Relaxed structures from a DFT study of NH3 adsorbed on bare α-MoO3(010)

They can include metastable forms and reference structures, such as a clean host or a free molecule. Learned potentials proposed many of the starting structures, and made any amorphous part.

A slab (H3Mo18NO54), relaxed in r2SCAN+rVV10 with the first 27 atoms held:
76
Lattice="11.0355 0 0 0 11.7096 0 0 0 23" pbc="T T F"
O 2.753 3.767 5
O 6.432 3.767 5
O 10.111 3.767 5
O 2.753 7.671 5
O 6.432 7.671 5
O 10.111 7.671 5
O 2.753 11.574 5
O 6.432 11.574 5
O 10.111 11.574 5
Mo 2.754 3.602 6.657
Mo 6.432 3.602 6.657
Mo 10.111 3.602 6.657
Mo 2.754 7.505 6.657
Mo 6.432 7.505 6.657
Mo 10.111 7.505 6.657
Mo 2.754 11.409 6.657
Mo 6.432 11.409 6.657
Mo 10.111 11.409 6.657
O 2.754 1.868 6.876
O 6.432 1.868 6.876
O 10.111 1.868 6.876
O 2.754 5.771 6.876
O 6.432 5.771 6.876
O 10.111 5.771 6.876
O 2.754 9.674 6.876
O 6.432 9.674 6.876
O 10.111 9.674 6.876
O 0.914 3.901 7.191
O 4.593 3.901 7.191
O 8.271 3.9 7.192
O 0.92 7.806 7.203
O 4.588 7.806 7.203
O 8.271 7.803 7.181
O 0.917 11.702 7.199
O 4.591 11.702 7.199
O 8.271 11.707 7.191
O 6.434 0 9.022
O 10.109 0 9.022
O 2.754 3.895 9.02
O 6.433 3.894 9.027
O 10.11 3.894 9.027
O 6.438 7.8 8.999
O 10.105 7.8 8.998
O 2.754 7.807 9.076
O 2.754 11.695 9.066
O 0.92 2.023 9.314
O 4.587 2.023 9.315
O 8.271 2.028 9.344
O 0.915 5.924 9.327
O 4.592 5.925 9.329
O 8.271 5.928 9.332
O 8.272 9.837 9.332
O 0.888 9.835 9.384
O 4.618 9.836 9.383
Mo 8.272 8.1 9.547
Mo 0.91 0.295 9.575
Mo 4.598 0.295 9.575
Mo 8.272 0.292 9.561
Mo 0.915 4.193 9.555
Mo 4.593 4.193 9.555
Mo 8.271 4.195 9.563
Mo 0.904 8.099 9.577
Mo 4.604 8.099 9.577
O 8.272 0.123 11.219
O 0.851 0.189 11.239
O 4.656 0.188 11.239
O 0.92 4.026 11.214
O 4.587 4.026 11.214
O 8.271 4.037 11.222
O 0.776 7.869 11.222
O 4.73 7.873 11.223
O 8.272 7.931 11.205
N 2.737 9.717 12.135
H 1.897 10.168 12.479
H 3.517 10.264 12.482
H 2.789 8.82 12.604

A slab (H3Mo18NO54), relaxed in r2SCAN+rVV10 with the first 27 atoms held:
76
Lattice="11.0355 0 0 0 11.7096 0 0 0 23" pbc="T T F"
O 2.753 3.767 5
O 6.432 3.767 5
O 10.111 3.767 5
O 2.753 7.671 5
O 6.432 7.671 5
O 10.111 7.671 5
O 2.753 11.574 5
O 6.432 11.574 5
O 10.111 11.574 5
Mo 2.754 3.602 6.657
Mo 6.432 3.602 6.657
Mo 10.111 3.602 6.657
Mo 2.754 7.505 6.657
Mo 6.432 7.505 6.657
Mo 10.111 7.505 6.657
Mo 2.754 11.409 6.657
Mo 6.432 11.409 6.657
Mo 10.111 11.409 6.657
O 2.754 1.868 6.876
O 6.432 1.868 6.876
O 10.111 1.868 6.876
O 2.754 5.771 6.876
O 6.432 5.771 6.876
O 10.111 5.771 6.876
O 2.754 9.674 6.876
O 6.432 9.674 6.876
O 10.111 9.674 6.876
O 0.917 11.691 7.127
O 4.599 0.005 7.201
O 8.263 0.003 7.196
O 0.915 3.897 7.215
O 4.596 3.909 7.188
O 8.275 3.902 7.197
O 0.913 7.798 7.213
O 4.591 7.798 7.206
O 8.27 7.794 7.2
O 2.759 3.911 9.019
O 6.443 3.936 9.036
O 10.127 3.856 9.038
O 2.729 7.829 9.031
O 10.117 7.792 9.031
O 6.424 11.701 8.983
O 10.092 11.697 8.989
O 2.777 0.023 9.05
O 6.43 7.781 9.053
O 1.031 1.925 9.341
O 8.254 2.039 9.344
O 4.617 2.085 9.301
O 4.573 5.939 9.34
O 8.307 5.923 9.346
O 8.27 9.812 9.323
O 0.907 5.915 9.398
O 4.595 9.82 9.352
O 0.851 9.865 9.371
Mo 4.545 0.343 9.5
Mo 8.233 0.298 9.526
Mo 0.925 4.176 9.556
Mo 4.599 4.198 9.563
Mo 8.285 4.185 9.572
Mo 0.9 8.116 9.55
Mo 4.591 8.091 9.565
Mo 8.268 8.087 9.567
Mo 0.767 0.283 9.863
O 8.207 0.089 11.181
O 4.587 0.166 11.173
O 0.937 3.939 11.209
O 4.585 4.037 11.223
O 8.281 4.032 11.231
O 4.537 7.939 11.23
O 8.285 7.942 11.23
O 0.926 7.968 11.22
H 2.787 10.322 11.157
O 0.016 0.623 11.324
N 2.011 10.896 11.47
H 1.351 10.3 11.963
H 2.385 11.56 12.143
